Relaxed structures: amorphous As40Sb10Se50

A learned potential made each cell by melting and quenching, and set its density. DFT then relaxed only the atoms.

A cell of the glass (32 As, 8 Sb and 40 Se atoms), relaxed in r2SCAN-D3:
80
Lattice="13.4145 0 0 0 13.4145 0 0 0 13.4145" pbc="T T T"
Se 3.514 2.796 0.658
Se 1.37 13.187 0.678
As 1.772 4.414 0.752
Se 11.351 5.658 0.901
Se 3.026 6.449 0.909
As 7.08 11.986 0.896
As 9.182 1.905 1.469
As 11.606 2.434 1.648
Sb 13.105 7.372 1.684
As 5.294 8.585 1.889
As 4.76 11.845 1.882
Sb 0.568 11.18 2.159
As 7.722 8.471 2.297
As 4.948 6.15 2.365
Se 5.266 0.665 2.694
As 3.054 1.579 2.716
Se 8.587 3.954 2.652
Se 8.19 10.781 2.652
Se 11.748 12.387 2.75
As 10.924 4.446 2.954
As 1.092 4.03 3.202
Se 11.318 8.638 3.176
As 12.63 1.1 3.439
Se 0.789 6.267 3.88
Se 3.258 3.509 4.217
As 4.962 9.078 4.297
Se 1.972 11.859 4.342
As 2.48 9.489 4.425
Se 4.429 6.738 4.654
As 9.283 0.612 4.931
As 12.125 8.066 5.339
Se 11.369 1.678 5.429
Se 7.582 2.081 5.73
Se 10.9 6.03 5.93
Se 5.383 12.107 6.234
As 11.518 11.593 6.347
Se 10.419 9.465 6.386
Se 2.724 9.227 6.804
Se 9.409 12.695 6.978
Se 1.361 1.269 7.312
Se 2.489 5.192 7.356
Se 7.176 8.673 7.425
As 3.312 11.525 7.354
Sb 3.47 2.827 7.619
Se 6.638 4.678 7.667
Sb 6.94 11.188 8.115
Sb 8.105 2.569 8.225
As 10.809 6.734 8.241
Se 13.191 7.306 8.399
As 12.549 3.42 8.543
Se 12.659 11.665 8.49
As 4.7 7.347 8.835
Se 6.294 0.91 9.189
Se 10.67 4.654 9.428
Se 4.474 11.035 9.477
Sb 0.986 5.17 9.56
Sb 1.357 0.758 9.845
As 5.675 5.226 9.803
As 6.722 8.502 9.783
As 10.726 11.591 9.948
Se 3.042 2.714 10.246
Se 10.334 9.301 10.3
As 7.769 6.369 10.492
Se 12.635 2.07 10.554
As 2.466 9.817 10.566
Se 3.098 7.518 10.678
Sb 12.884 8.831 10.894
As 9.331 1.078 11.253
As 6.861 0.83 11.539
Se 12.979 6.616 11.966
As 12.1 12.263 11.966
Se 6.866 3.165 12.25
Se 7.006 10.381 12.537
As 9.232 3.119 12.703
Se 7.031 6.706 12.763
Se 3.08 10.059 12.876
Se 10.037 13.015 12.997
Se 12.177 10.247 13.206
As 3.461 12.424 13.184
As 8.459 8.564 13.339

A cell of the glass (32 As, 8 Sb and 40 Se atoms), relaxed in r2SCAN-D3:
80
Lattice="13.4145 0 0 0 13.4145 0 0 0 13.4145" pbc="T T T"
Se 11.559 5.1 0.099
Sb 10.496 9.54 0.093
Sb 10.33 1.969 0.188
Se 12.662 10.921 0.189
Se 2.349 11.555 0.155
Se 5.16 5.078 0.273
Se 12.542 1.064 1.108
Se 9.27 11.623 1.099
As 12.514 7.021 1.248
Se 6.879 8.347 1.645
As 5.158 10.012 1.576
As 5.51 6.396 2.292
As 8.694 1.955 2.42
Se 3.321 7.368 2.367
Se 2.306 2.749 2.682
Se 8.756 4.388 2.727
Se 4.021 12.931 2.806
Se 10.841 7.717 2.865
As 0.378 5.754 3.036
As 11.813 13.221 3.037
As 6.11 11.754 3.155
Se 12.338 3.9 3.557
Sb 4.457 1.862 3.872
Se 10.281 1.34 4.096
Se 0.312 9.341 4.107
As 0.789 2.678 4.549
Se 0.159 0.293 4.596
As 12.524 7.29 4.557
As 7.64 4.48 4.893
Se 7.148 6.844 4.985
Se 5.681 10.52 5.179
Se 7.116 0.65 5.725
As 2.112 8.861 5.671
Se 3.316 1.444 6.144
Se 3.768 5.502 6.104
Se 9.833 8.706 6.23
Se 9.426 4.859 6.484
As 1.49 5.258 6.753
As 6.986 11.866 6.769
Se 1.967 10.893 6.988
As 8.355 6.966 7.096
As 0.851 7.58 7.353
As 4.751 7.266 7.545
Sb 5.53 1.576 7.602
Se 10.969 2.024 7.638
As 11.525 9.694 7.673
Se 10.318 11.725 7.991
Sb 12.399 13.292 8.111
Se 5.393 12.553 8.47
As 1.018 2.303 8.68
As 11.885 5.098 8.882
As 2.71 7.698 8.922
As 2.023 4.543 9.112
As 2.9 10.144 9.086
Se 5.622 5.711 9.215
Se 6.197 9.445 9.187
Se 8.066 1.192 9.736
As 8.607 3.551 9.714
As 2.495 0.666 9.783
As 11.026 2.99 9.837
Se 10.143 6.558 9.79
As 11.582 8.707 10.093
Se 0.727 10.485 10.251
Se 0.267 5.521 10.431
Se 12.319 0.047 10.712
Se 4.12 2.134 10.761
Sb 6.318 7.626 10.872
As 0.623 1.679 11.025
Se 9.805 9.983 10.989
As 7.296 13.38 11.723
Se 8.116 4.097 12.033
Se 3.954 8.306 11.971
As 4.084 12.035 12.002
Sb 9.506 6.233 12.434
As 1.077 9.743 12.545
As 9.6 13.009 12.578
As 4.073 1.007 12.926
Se 6.076 11.075 13.019
Se 6.368 1.421 13.371
Sb 2.958 6.395 13.366

A cell of the glass (32 As, 8 Sb and 40 Se atoms), relaxed in r2SCAN-D3:
80
Lattice="13.4145 0 0 0 13.4145 0 0 0 13.4145" pbc="T T T"
Se 8.596 2.119 0.051
Se 4.787 3.214 0.324
Se 9.798 6.281 0.404
Sb 0.147 10.779 0.49
Se 1.379 8.424 0.573
Se 11.932 13.218 0.817
Se 8.411 11.923 1.431
As 6.514 6.768 1.591
Se 6.401 9.165 1.731
As 4.154 6.178 2.039
As 11.45 6.586 2.116
As 7.539 1.625 2.153
Se 1.622 2.479 2.241
Se 12.075 4.252 2.177
Sb 1.998 12.52 2.375
As 4.737 3.824 2.664
Se 7.166 3.921 2.829
Sb 10.571 12.448 2.816
As 0.885 4.716 2.885
Se 3.142 10.264 3.086
Se 9.723 1.737 3.28
Se 12.06 9.767 3.264
Se 9.732 6.823 3.792
Se 4.109 0.198 4.067
Se 0.301 13.026 4.244
As 4.378 7.267 4.265
Se 6.982 11.16 4.713
Se 2.025 7.628 4.763
As 10.591 8.753 4.955
Se 0.585 4.252 5.237
Sb 4.38 11.25 5.169
Sb 0.158 10.469 5.362
As 9.5 0.785 5.533
As 7.148 0.018 5.561
Se 4.391 5.349 5.756
Sb 2.403 1.29 5.87
As 2.062 5.82 6.348
Se 12.402 7.934 6.26
Se 8.59 2.822 6.442
As 7.109 7.532 6.696
Se 11.867 11.686 6.861
Se 4.339 2.192 7.489
Se 2.13 12.806 7.598
As 9.112 8.609 7.766
Se 7.616 12.832 7.854
Se 7.572 5.536 7.965
As 9.884 6.215 8.224
As 5.707 8.834 8.399
Se 1.017 9.384 8.526
As 4.269 0.075 8.619
As 12.098 10.043 8.679
Sb 7.843 1.863 8.755
As 12.133 3.558 8.894
Se 13.335 5.618 9.386
Se 4.524 7.005 9.473
Se 10.176 1.091 9.625
Se 7.732 9.157 9.674
As 0.717 2.245 9.763
As 1.844 4.468 10.33
Se 12.252 11.845 10.35
Se 9.408 5.865 10.558
As 2.03 9.799 10.634
Se 3.708 0.979 10.789
As 10.984 2.937 11.02
Se 6.996 12.666 11.219
As 11.963 8.336 11.403
As 5.413 9.855 11.534
As 0.908 11.814 11.491
Se 12.966 1.744 11.801
As 4.44 7.57 11.832
As 0.987 7.867 11.752
As 11.375 5.96 12.003
As 6.716 6.817 12.523
As 5.135 13.355 12.501
Se 1.572 4.792 12.73
Sb 9.279 13.093 12.696
As 7.391 9.196 12.938
Se 4.137 11.197 13.056
Se 11.288 9.594 13.286
As 2.44 2.647 13.388

A cell of the glass (32 As, 8 Sb and 40 Se atoms), relaxed in r2SCAN-D3:
80
Lattice="13.4145 0 0 0 13.4145 0 0 0 13.4145" pbc="T T T"
Se 6.837 11.765 0.478
Se 9.072 8.79 0.606
Sb 6.189 1.796 0.913
As 5.865 7.073 1.311
As 8.327 6.751 1.613
Sb 13.031 10.748 1.595
Sb 3.092 3.641 1.736
Se 2.072 9.892 1.847
Se 8.599 1.788 1.887
As 1.172 6.649 2.124
Se 13.343 3.135 2.242
As 12.414 5.39 2.34
Se 2.886 1.084 2.465
Se 5.593 3.754 2.506
Se 5.463 9.072 2.649
Se 11.867 8.938 3.038
Se 8.666 10.978 3.418
Se 2.615 5.379 3.58
As 3.051 11.256 3.601
Se 8.401 7.26 3.935
As 0.322 7.877 4.112
As 7.164 9.279 4.304
As 0.873 12.243 4.301
Se 6.088 0.045 4.408
As 11.7 1.396 4.58
As 0.269 2.841 4.617
As 2.024 1.054 4.702
Se 10.348 3.38 4.721
Se 12.334 5.96 4.678
As 8.383 12.815 4.955
As 2.964 9.763 5.622
As 4.278 3.064 5.678
Se 11.294 11.891 5.833
As 8.581 2.416 6.018
As 5.876 5.039 5.98
Se 1.016 10.995 6.351
As 5.636 1.127 6.545
As 4.964 11.021 6.552
As 11.838 0.575 6.975
As 9.931 10.289 7.014
Se 7.87 4.38 7.196
Se 8.062 11.827 7.184
Se 3.84 13.021 7.205
Se 0.596 5.441 7.597
Se 4.909 6.261 7.796
Se 1.427 1.717 7.862
Se 10.022 1.817 7.878
Sb 3.086 3.832 7.976
As 10.982 6.385 8.084
Se 12.396 8.359 8.073
Se 5.418 10.029 8.717
Se 8.924 7.303 8.994
As 11.224 10.166 9.157
Se 5.017 2.737 9.578
As 3.259 10.279 9.745
Sb 7.525 0.991 9.804
As 0.525 5.17 9.876
Se 0.542 12.206 10.025
As 0.778 2.371 10.06
Se 2.897 7.923 10.109
Sb 5.811 5.084 10.209
Se 11.579 5.371 10.211
Se 11.956 1.78 10.546
As 9.578 8.973 10.547
Se 9.003 12.299 10.482
Se 5.473 0.174 11.136
As 2.007 0.335 11.153
As 8.837 2.672 11.512
As 6.082 11.338 11.631
As 12.321 13.021 11.595
Se 3.677 5.149 11.702
Se 3.714 10.857 12.072
As 3.612 7.489 12.349
Se 6.035 7.906 12.466
Sb 11.033 7.785 12.571
Se 12.838 9.653 12.587
Se 7.086 3.72 12.685
Se 0.66 0.287 13.138
Sb 9.271 12.147 13.05
As 9.863 1.336 13.369

A cell of the glass (32 As, 8 Sb and 40 Se atoms), relaxed in r2SCAN-D3:
80
Lattice="13.4145 0 0 0 13.4145 0 0 0 13.4145" pbc="T T T"
Se 5.545 0.699 0.133
As 3.711 6.07 0.074
As 11.139 1.536 0.257
Se 2.123 0.913 0.534
Se 11.876 10.447 0.596
As 6.02 8.736 0.973
As 7.48 1.698 1.149
Se 10.236 3.628 1.069
As 13.05 12.443 1.21
As 4.022 2.154 1.334
As 8.368 7.929 1.296
As 3.048 12.479 1.845
Se 11.41 6.915 2.078
Se 7.378 5.892 2.181
As 0.324 6.361 2.283
Se 11.415 0.377 2.401
Se 13.289 4.047 2.655
Sb 11.496 9.369 2.922
Se 5.399 9.815 3.021
Se 1.053 11.687 2.991
Se 7.28 0.289 3.118
Se 8.912 9.358 3.121
As 2.131 3.718 3.294
As 3.964 0.763 3.494
Se 4.283 6.064 3.727
Se 1.862 1.624 4.362
Sb 8.362 5.463 4.522
Se 0.657 6.977 4.644
As 8.268 1.781 4.758
Se 6.622 3.543 4.801
Sb 4.999 8.156 5.036
Se 9.986 11.848 5.09
As 2.408 5.458 5.151
Sb 7.362 11.707 5.568
Se 11.527 3.357 5.858
Se 7.29 7.352 5.91
Se 4.223 12.212 5.861
As 12.923 0.011 6.339
Se 12.705 10.054 6.501
As 7.469 0.635 6.82
As 4.997 0.917 6.805
Sb 11.626 5.76 6.864
As 11.184 11.83 7.13
As 1.089 3.11 7.591
As 12.273 2.004 7.702
Se 6.758 10.241 7.702
As 4.062 5.491 8.103
As 4.564 11.18 8.09
Se 1.068 12.92 8.097
As 0.938 10.485 8.18
Se 9.488 5.309 8.303
Se 0.291 5.255 8.355
Se 6.118 4.475 8.931
Se 4.047 7.614 8.858
Se 10.183 9.234 8.967
Se 4.932 13.357 9.038
As 9.971 1.282 9.799
Se 1.888 2.366 9.763
Sb 8.776 7.248 9.921
Se 13.357 7.924 9.952
Sb 8.932 11.285 10.028
As 13.122 10.268 10.357
As 2.956 4.394 10.45
Se 11.094 12.734 10.681
Se 11.293 2.992 10.869
As 5.191 3.45 10.911
Se 1.898 11.117 11.144
Se 8.029 1.142 11.272
As 3.069 7.35 11.412
Se 5.142 10.622 11.392
Se 10.384 6.615 11.907
Sb 9.358 4.252 12.078
As 0.698 7.547 12.176
Se 8.602 9.821 12.166
As 3.262 9.643 12.486
Se 0.149 5.235 12.551
Se 5.718 4.985 12.755
As 2.293 4.193 12.855
As 6.719 10.864 13.239
As 9.02 0.217 13.308

A cell of the glass (32 As, 8 Sb and 40 Se atoms), relaxed in r2SCAN-D3:
80
Lattice="13.4145 0 0 0 13.4145 0 0 0 13.4145" pbc="T T T"
As 2.228 3.538 0.323
As 7.357 12.997 0.267
Se 13.323 2.787 0.509
Se 2.1 13.003 0.537
As 5.889 5.424 0.813
As 10.736 7.451 1.095
As 10.344 4.972 1.415
Se 8.566 8.525 1.353
Sb 10.739 0.557 1.504
As 3.197 1.508 1.475
As 1.99 7.157 1.538
Se 13.317 9.769 1.755
Se 5.776 2.029 1.902
Se 8.159 2.94 1.968
As 12.724 4.523 2.046
Se 8.695 12.522 2.246
Se 2.597 4.928 2.32
Sb 7.474 6.547 2.694
Sb 2.434 12.012 2.928
As 0.029 7.701 2.983
Se 5.08 11.954 3.058
As 11.815 10.673 3.444
Se 12.348 12.965 3.365
As 2.117 1.155 3.676
Se 5.646 8.009 3.8
As 5.902 0.623 3.896
As 10.194 5.107 3.905
Se 11.939 3.376 4.017
As 8.507 3.275 4.285
Se 6.327 4.378 4.571
Sb 7.256 9.89 4.596
As 1.384 8.67 4.792
Se 3.976 1.479 5.081
Se 9.212 8.313 5.442
As 13.05 10.165 5.614
Se 1.337 11.767 6.153
As 1.244 6.677 6.281
Se 9.896 12.068 6.411
As 12.603 1.056 6.614
As 6.518 5.514 6.665
As 8.913 6.277 6.657
Se 5.812 10.009 6.722
Se 0.941 2.608 7.222
Se 3.411 7.274 7.151
Se 6.016 12.267 7.292
As 10.749 10.146 7.625
Se 7.287 3.535 7.831
Se 11.265 4.151 7.806
As 10.798 1.82 8.123
Se 13.161 7.379 8.059
As 0.358 12.869 8.079
Se 3.738 3.856 8.46
Sb 8.321 12.536 8.494
As 2.585 8.908 8.728
Sb 3.464 1.301 8.943
Se 8.84 6.896 9.007
Se 12.386 11.282 9.113
Se 8.843 10.127 9.2
Sb 0.417 3.304 9.741
As 5.777 3.73 9.771
Sb 9.603 4.505 9.805
As 1.43 7 9.843
Se 4.631 9.256 9.919
As 5.414 6.979 9.995
Se 11.905 1.615 10.24
Se 5.763 1.398 10.284
Se 1.97 1.599 11.036
Se 11.847 8.965 11.275
As 9.957 12.702 11.493
Se 11.448 5.254 11.556
Se 3.759 6.181 11.593
As 6.938 7.681 11.835
As 0.716 8.412 11.792
As 10.339 7.296 12.072
Se 8.104 11.272 12.126
Se 7.64 5.462 12.522
Se 8.812 1.193 12.554
Se 11.676 12.342 13.128
Se 0.503 6.44 13.167
As 4.913 7.504 13.316
